Relaxed structures from a DFT study of the aqueous cleavage of the Si-O bond of Si(OH)2-O in the ring Si(OH)2O(Si(OH)2O)2 (a cluster model of strained SiO2) by water (helped by H3PO4); 3 further explicit waters

They can include metastable forms and fragments. Learned potentials proposed many of the starting structures.

The reactants' complex (17 H, 17 O, 1 P and 3 Si atoms, singlet), relaxed in B3LYP-D4 in a continuum of water:
38
pbc="F F F"
O -3.03 1.299 2.219
Si -1.749 0.67 1.448
O -2.076 0.834 -0.13
O -1.537 -0.911 1.854
Si -0.203 -1.824 2.118
O 0.201 -2.671 0.781
O -0.453 -2.936 3.266
O 0.993 -0.762 2.483
Si 1.161 0.846 2.203
O 1.817 1.617 3.469
O 2.147 1.024 0.923
O -0.341 1.408 1.855
O -1.546 -2.93 -1.287
O -0.04 -1.577 -2.715
P 0.726 -0.397 -2.18
O 1.534 -0.936 -0.893
O 1.816 -0.04 -3.264
O -0.062 0.83 -1.785
O 1.5 2.826 -0.871
O -3.544 -1.374 -0.943
O 3.25 2.106 -2.838
H -3.102 1.213 3.182
H -1.304 0.825 -0.782
H 0.772 -2.182 0.139
H -0.842 -2.683 4.116
H 1.357 1.627 4.323
H 1.989 1.812 0.322
H -1.054 -2.98 -0.426
H -2.381 -2.343 -1.137
H -0.905 -2.362 -1.919
H 1.876 -0.224 -0.29
H 2.365 0.797 -3.105
H 1.067 3.661 -0.639
H 0.8 2.223 -1.236
H -4.046 -1.239 -1.762
H -3.116 -0.507 -0.745
H 2.709 2.561 -2.15
H 3.248 2.7 -3.604

The products' complex (17 H, 17 O, 1 P and 3 Si atoms, singlet), relaxed in B3LYP-D4 in a continuum of water:
38
pbc="F F F"
O 3.111 0.896 0.204
Si 2.405 -0.566 0.292
O 3.561 -1.718 0.296
O 1.342 -0.771 -0.92
Si 0.811 -0.443 -2.43
O 0.227 1.087 -2.491
O 2.04 -0.449 -3.503
O -0.311 -1.542 -2.845
Si 0.389 -0.471 2.703
O -0.964 -1.177 2.148
O 0.019 1.132 2.764
O 1.625 -0.779 1.702
O 0.792 -0.889 4.224
O -1.965 1.163 -0.974
P -2.844 -0.03 -0.64
O -3.058 -0.103 0.93
O -2.405 -1.35 -1.206
O -4.323 0.231 -1.179
O -0.684 2.565 0.664
O 1.446 2.824 -0.784
O -0.984 -3.057 0.37
H 2.58 1.663 -0.122
H 4.19 -1.746 -0.441
H -0.648 1.188 -2.024
H 2.63 -1.216 -3.547
H -0.911 -1.974 1.526
H 0.523 1.71 3.359
H 1.219 -1.741 4.399
H -2.266 -0.439 1.441
H -4.673 1.12 -0.992
H 1.75 3.693 -1.09
H -1.136 -1.536 -2.288
H -1.263 1.967 0.032
H 0.176 2.756 0.152
H 1.101 2.34 -1.575
H -0.437 2.019 1.471
H -1.518 -3.826 0.622
H -1.548 -2.533 -0.251

An intermediate (17 H, 17 O, 1 P and 3 Si atoms, singlet), relaxed in B3LYP-D4 in a continuum of water:
38
pbc="F F F"
O -3.303 0.594 2.131
Si -2.106 0.266 1.076
O -2.624 0.541 -0.436
O -1.728 -1.325 1.291
Si -0.434 -2.007 2.076
O 0.24 -3.137 1.117
O -0.911 -2.86 3.38
O 0.546 -0.779 2.451
Si 0.784 0.827 1.92
O 1.911 0.374 0.759
O 1.301 1.451 3.356
O -0.754 1.119 1.389
O -2.329 -2.867 -1.048
O -0.472 -2.14 -2.664
P 0.363 -0.917 -2.194
O 1.152 -1.43 -0.924
O 1.386 -0.722 -3.36
O -0.422 0.321 -1.897
O 0.831 2.658 -1.361
O 1.085 2.739 1.283
O 2.731 1.465 -3.041
H -3.728 1.464 2.115
H -1.894 0.472 -1.107
H 0.603 -2.791 0.277
H -1.288 -2.392 4.139
H 2.367 1.071 0.265
H 1.349 0.794 4.066
H -2.221 -2.357 -0.218
H -3.204 -2.621 -1.387
H -1.226 -2.431 -2.026
H 1.5 -0.713 -0.295
H 1.937 0.139 -3.287
H 0.346 3.389 -1.775
H 0.293 1.843 -1.538
H 0.973 2.829 0.29
H 1.94 3.141 1.511
H 2.862 1.975 -3.856
H 2.143 2.018 -2.475
